Relaxed structures: Fm-3m VH2(111) on P63/mmc K3Sb(0001)

4 cells of VH2(111) on 1 of K3Sb(0001), with [1-10] along [11-20]; the film is strained by +2.0% and +2.0% in the plane and −1.1% along its normal. The learned potential PET-MAD placed the film on the substrate, for up to three pairs of terminations. DFT then relaxed up to 6 Å on each side of the interface, with the rest of the substrate held and the rest of the film rigid, and the same atoms of each slab alone.

The interface (32 H, 15 K, 5 Sb and 16 V atoms), relaxed in r2SCAN+rVV10:
68
Lattice="6.0301 0 0 -3.015 5.2222 0 0 0 50.4" pbc="T T F"
K 0.003 3.482 7.149
Sb 3.023 1.746 8.881
K -3.011 5.22 8.935
K -0.009 3.477 10.718
K 3.015 1.741 12.492
K 0 0 14.277
Sb 0 3.482 14.277
K 3.015 1.741 16.063
K 0 3.482 17.838
K 0 0 19.624
Sb 3.015 1.741 19.624
K 0 3.482 21.409
K 3.015 1.741 23.185
K 0 0 24.97
Sb 0 3.482 24.97
K 3.015 1.741 26.756
K -0.005 3.485 28.61
Sb 3.001 1.754 30.32
K 6.016 0.014 30.83
K -0.017 3.51 32.266
H 2.972 0.032 34.692
H 5.986 0.058 34.688
H -1.528 2.682 34.693
H 1.441 2.682 34.693
V 2.971 1.799 35.446
V -0.044 1.79 35.505
V -1.56 4.415 35.503
V 1.471 4.415 35.504
H 1.471 0.933 35.966
H 4.471 0.933 35.966
H -0.044 3.54 35.99
H 2.971 3.532 35.966
H -0.047 1.803 37.242
H 2.968 1.801 37.203
H -1.552 4.41 37.24
H 1.459 4.411 37.241
V 1.464 0.931 37.781
V 4.475 0.931 37.782
V -0.046 3.541 37.793
V 2.97 3.538 37.781
H 2.969 0.062 38.35
H 5.984 0.06 38.354
H 1.464 2.67 38.351
H 4.474 2.67 38.35
H 1.455 0.933 39.597
H 4.471 0.933 39.597
H -0.052 3.544 39.597
H 2.963 3.544 39.597
V 2.963 0.064 40.16
V 5.978 0.064 40.16
V 1.455 2.675 40.16
V 4.471 2.675 40.16
H -0.052 1.803 40.739
H 2.963 1.803 40.739
H -1.559 4.414 40.739
H 1.456 4.414 40.739
H 2.965 0.055 41.989
H 5.98 0.055 41.989
H 1.458 2.666 41.989
H 4.473 2.666 41.989
V -0.047 1.794 42.479
V 2.968 1.794 42.479
V -1.555 4.406 42.479
V 1.46 4.406 42.479
H 1.459 0.923 43.219
H 4.474 0.923 43.219
H -0.049 3.534 43.219
H 2.966 3.534 43.219

The strained slab of Fm-3m VH2(111) alone (32 H and 16 V atoms), relaxed in r2SCAN+rVV10:
48
Lattice="6.0301 0 0 -3.015 5.2222 0 0 0 21.6" pbc="T T F"
H 2.969 0.064 6.536
H 5.984 0.064 6.536
H 1.462 2.675 6.536
H 4.477 2.675 6.536
V -0.047 1.806 7.322
V 2.968 1.806 7.322
V -1.554 4.417 7.322
V 1.461 4.417 7.322
H 1.462 0.935 7.794
H 4.477 0.935 7.794
H -0.046 3.546 7.794
H 2.969 3.546 7.794
H -0.045 1.805 9.057
H 2.97 1.805 9.057
H -1.553 4.416 9.057
H 1.462 4.416 9.057
V 1.463 0.934 9.609
V 4.479 0.933 9.609
V -0.044 3.545 9.609
V 2.971 3.545 9.609
H 2.97 0.064 10.174
H 5.986 0.064 10.174
H 1.463 2.675 10.174
H 4.478 2.675 10.174
H 1.459 0.936 11.42
H 4.474 0.936 11.42
H -0.049 3.547 11.42
H 2.967 3.547 11.42
V 2.967 0.067 11.982
V 5.982 0.067 11.982
V 1.459 2.678 11.982
V 4.474 2.678 11.982
H -0.048 1.806 12.561
H 2.967 1.806 12.561
H -1.556 4.418 12.561
H 1.46 4.418 12.561
H 2.969 0.058 13.812
H 5.984 0.058 13.812
H 1.461 2.669 13.812
H 4.476 2.669 13.812
V -0.044 1.798 14.302
V 2.971 1.798 14.302
V -1.551 4.409 14.302
V 1.464 4.409 14.302
H 1.462 0.926 15.041
H 4.478 0.926 15.041
H -0.045 3.537 15.041
H 2.97 3.537 15.041
